Relaxed structures: ZnSe0.25Te0.75/MgS0.1875Se0.75Te0.0625 on ZnSe0.25Te0.75(001)

Each layer is strained to the substrate's lattice, and an alloy is one quasirandom cell.

Bulk MgS0.1875Se0.75Te0.0625, strained in its (001) plane (16 Mg, 3 S, 12 Se and 1 Te atoms), relaxed in r2SCAN+rVV10:
32
Lattice="8.4527 0 0 0 8.4527 0 0 0 11.6317" pbc="T T T"
Mg 4.317 4.226 0.604
Mg 8.364 4.226 0.603
Mg 4.179 0.014 0.806
Mg 0.063 8.444 0.799
S 2.111 0.014 2.201
Se 6.353 0.016 2.211
Te 2.11 4.213 2.209
Se 6.346 4.206 2.198
Mg 2.052 1.944 3.737
Mg 6.4 2.104 3.729
Mg 6.34 6.342 3.653
Mg 2.111 6.509 3.684
S 0.005 2.062 5.127
Se 4.22 2.078 5.121
Se 4.226 6.382 5.128
Se 8.451 6.365 5.132
Mg 0.02 4.147 6.474
Mg 4.202 4.226 6.528
Mg 0.049 0.048 6.57
Mg 4.171 0.01 6.627
S 2.097 0.009 7.976
Se 6.352 0.023 7.965
Se 2.096 4.216 7.989
Se 6.352 4.222 7.964
Mg 2.111 2.049 9.388
Mg 6.341 2.107 9.437
Mg 2.106 6.403 9.373
Mg 6.343 6.37 9.405
Se 0.009 2.056 10.875
Se 4.217 2.063 10.867
Se 0.004 6.391 10.864
Se 4.221 6.4 10.864

A superlattice of the two layers (24 Mg, 5 S, 23 Se, 20 Te and 24 Zn atoms), relaxed in r2SCAN:
96
Lattice="8.4527 0 0 0 8.4527 0 0 0 35.4191" pbc="T T T"
Zn 0.021 4.158 0.588
Zn 0.057 0.063 0.732
Zn 4.202 4.199 0.676
Zn 4.161 0.027 0.822
Se 2.078 0.033 2.194
Te 6.368 0.021 2.238
Te 2.079 4.207 2.189
Te 6.368 4.2 2.159
Zn 2.087 6.442 3.603
Zn 2.023 2.028 3.686
Zn 6.356 6.317 3.702
Zn 6.437 2.129 3.772
Se 0.02 2.103 5.176
Te 4.209 2.106 5.169
Te 0.02 6.348 5.222
Te 4.2 6.35 5.189
Zn 0.008 4.109 6.645
Zn 4.227 0.019 6.736
Zn 8.451 0.116 6.658
Zn 4.21 4.21 6.724
Te 2.094 0.056 8.243
Te 6.356 0.052 8.245
Te 2.09 4.168 8.242
Te 6.353 4.178 8.244
Zn 2.093 6.336 9.685
Zn 6.35 6.351 9.722
Zn 2.112 2.116 9.885
Zn 6.336 2.102 9.892
Se 0.013 2.1 11.238
Se 4.208 2.099 11.237
Te 4.204 6.348 11.241
Te 0.015 6.349 11.251
Zn 0.098 0.101 12.706
Zn 4.118 0.109 12.715
Zn 4.226 4.112 12.666
Zn 8.45 4.121 12.655
Te 6.344 0.057 14.135
Se 2.098 0.06 14.177
Te 2.103 4.182 14.2
Te 6.348 4.173 14.215
Zn 2.11 6.445 15.576
Zn 6.329 6.384 15.639
Zn 2.035 2.027 15.716
Zn 6.431 2.063 15.793
Se 0.02 2.04 17.186
Te 4.216 2.052 17.211
Te 0.009 6.4 17.151
Te 4.208 6.408 17.177
Mg 8.345 4.116 18.673
Mg 4.344 4.23 18.836
Mg 0.073 0.097 18.884
Mg 4.159 0.009 19.039
Se 6.388 0.026 20.345
Te 2.066 4.203 20.334
S 2.07 0.032 20.369
Se 6.395 4.196 20.358
Mg 6.378 6.354 21.787
Mg 2.084 6.502 21.815
Mg 2.042 1.959 21.898
Mg 6.417 2.091 21.874
Se 4.229 2.075 23.249
Se 4.231 6.377 23.222
S 0.005 2.072 23.285
Se 0.003 6.376 23.29
Mg 0.018 4.161 24.618
Mg 4.219 4.23 24.647
Mg 0.055 0.061 24.715
Mg 4.173 8.448 24.74
S 2.109 0.009 26.098
Se 6.347 0.006 26.082
Se 2.111 4.218 26.101
Se 6.352 4.217 26.091
Mg 2.12 2.051 27.501
Mg 6.34 2.089 27.542
Mg 2.11 6.402 27.486
Mg 6.347 6.361 27.528
Se 0.009 2.066 28.972
Se 4.224 2.067 28.974
Se 0.009 6.383 28.967
Se 4.223 6.386 28.97
Mg 8.356 4.227 30.349
Mg 4.333 4.222 30.358
Mg 4.17 0.007 30.521
Mg 0.058 8.447 30.508
S 2.107 0.012 31.902
Se 6.348 0.009 31.909
Te 2.113 4.217 31.935
Se 6.349 4.214 31.943
Mg 2.047 1.934 33.435
Mg 6.407 2.085 33.422
Mg 6.333 6.363 33.382
Mg 2.124 6.521 33.396
S 0.008 2.058 34.81
Se 4.218 2.059 34.809
Se 0.009 6.391 34.817
Se 4.221 6.39 34.861
